Relaxed crystal structures

Gd2RuO5 (C2), relaxed in r2SCAN:
{"group": "C2", "cell": {"a": 9.707, "b": 8.527, "c": 5.598, "beta": 116.33}, "sites": [["Gd", "4c", 0.1466, 0, 0.3878], ["Gd", "4c", 0.1488, 0.2857, 0.8865], ["Ru", "4c", 0.005, 0.6425, 0.7037], ["O", "2a", 0, 0.1354, 0], ["O", "2b", 0, 0.1534, 0.5], ["O", "4c", 0.0824, 0.4426, 0.2886], ["O", "4c", 0.0907, 0.8486, 0.7834], ["O", "4c", 0.1917, 0.7283, 0.3512], ["O", "4c", 0.2068, 0.5553, 0.8632]]}

Gd2RuO5 (C2/m), relaxed in r2SCAN:
{"group": "C2/m", "cell": {"a": 11.734, "b": 5.85, "c": 8.314, "beta": 129.94}, "sites": [["Gd", "4i", 0.3268, 0, 0.2467], ["Gd", "4i", 0.3663, 0.5, 0.5412], ["Ru", "4g", 0, 0.2643, 0], ["O", "4h", 0.5, 0.2471, 0.5], ["O", "8j", 0.1928, 0.2422, 0.2913], ["O", "4i", 0.0731, 0, 0.9237], ["O", "4i", 0.0818, 0.5, 0.9268]]}

Gd2RuO5 (P21/c), relaxed in r2SCAN:
{"group": "P2_1/c", "cell": {"a": 8.845, "b": 5.702, "c": 7.75, "beta": 100.03}, "sites": [["Gd", "4e", 0.0438, 0.2585, 0.3751], ["Gd", "4e", 0.3178, 0.7476, 0.4665], ["Ru", "4e", 0.3502, 0.2578, 0.2093], ["O", "4e", 0.074, 0.6485, 0.397], ["O", "4e", 0.3491, 0.3427, 0.4607], ["O", "4e", 0.1716, 0.4631, 0.1109], ["O", "4e", 0.2274, 0.978, 0.2304], ["O", "4e", 0.4661, 0.5597, 0.2018]]}

Gd2RuO5 (P42/m), relaxed in r2SCAN:
{"group": "P4_2/m", "cell": {"a": 8.497, "c": 6.124}, "sites": [["Gd", "4j", 0.1633, 0.1124, 0], ["Gd", "4j", 0.6243, 0.3266, 0], ["Ru", "4i", 0.5, 0, 0.2551], ["O", "2e", 0, 0, 0.25], ["O", "2f", 0.5, 0.5, 0.25], ["O", "8k", 0.6937, 0.1233, 0.2391], ["O", "4j", 0.5754, 0.8584, 0], ["O", "4j", 0.5842, 0.8722, 0.5]]}

Gd2RuO5 (C2/c), relaxed in r2SCAN:
{"group": "C2/c", "cell": {"a": 11.245, "b": 5.351, "c": 7.467, "beta": 110.26}, "sites": [["Gd", "8f", 0.1705, 0.4679, 0.3295], ["Ru", "4a", 0, 0, 0], ["O", "4e", 0, 0.1624, 0.25], ["O", "8f", 0.1351, 0.2401, 1.0295], ["O", "8f", 0.1498, 0.7547, 0.1012]]}

Gd2RuO5 (C2/m), relaxed in r2SCAN+rVV10:
{"group": "C2/m", "cell": {"a": 11.7, "b": 5.827, "c": 8.287, "beta": 129.91}, "sites": [["Gd", "4i", 0.3267, 0, 0.2462], ["Gd", "4i", 0.3666, 0.5, 0.5415], ["Ru", "4g", 0, 0.2641, 0], ["O", "4h", 0.5, 0.2471, 0.5], ["O", "8j", 0.1928, 0.2427, 0.2914], ["O", "4i", 0.0735, 0, 0.9231], ["O", "4i", 0.0826, 0.5, 0.9272]]}

Gd2RuO5 (P21/c), relaxed in r2SCAN+rVV10:
{"group": "P2_1/c", "cell": {"a": 8.714, "b": 5.728, "c": 7.74, "beta": 99.73}, "sites": [["Gd", "4e", 0.0417, 0.2617, 0.3736], ["Gd", "4e", 0.3239, 0.7456, 0.4611], ["Ru", "4e", 0.3465, 0.2601, 0.2086], ["O", "4e", 0.0758, 0.6489, 0.3967], ["O", "4e", 0.3489, 0.3443, 0.4594], ["O", "4e", 0.171, 0.4585, 0.1125], ["O", "4e", 0.2251, 0.9757, 0.229], ["O", "4e", 0.4636, 0.5761, 0.2061]]}

Gd2RuO5 (C2/m), relaxed in r2SCAN:
{"group": "C2/m", "cell": {"a": 12.479, "b": 5.83, "c": 11.885, "beta": 92.58}, "sites": [["Gd", "4i", 0.1044, 0, 0.3009], ["Gd", "4i", 0.2157, 0, 0.6075], ["Gd", "4i", 0.2749, 0, 0.9024], ["Gd", "4i", 0.3742, 0, 0.2158], ["Ru", "4g", 0, 0.2356, 0], ["Ru", "4h", 0, 0.3217, 0.5], ["O", "4i", 0.0375, 0, 0.1146], ["O", "4i", 0.4653, 0, 0.8919], ["O", "8j", 0.0481, 0.2379, 0.6533], ["O", "8j", 0.1442, 0.2432, 0.4569], ["O", "8j", 0.1448, 0.2576, 0.9512], ["O", "8j", 0.2375, 0.249, 0.2463]]}
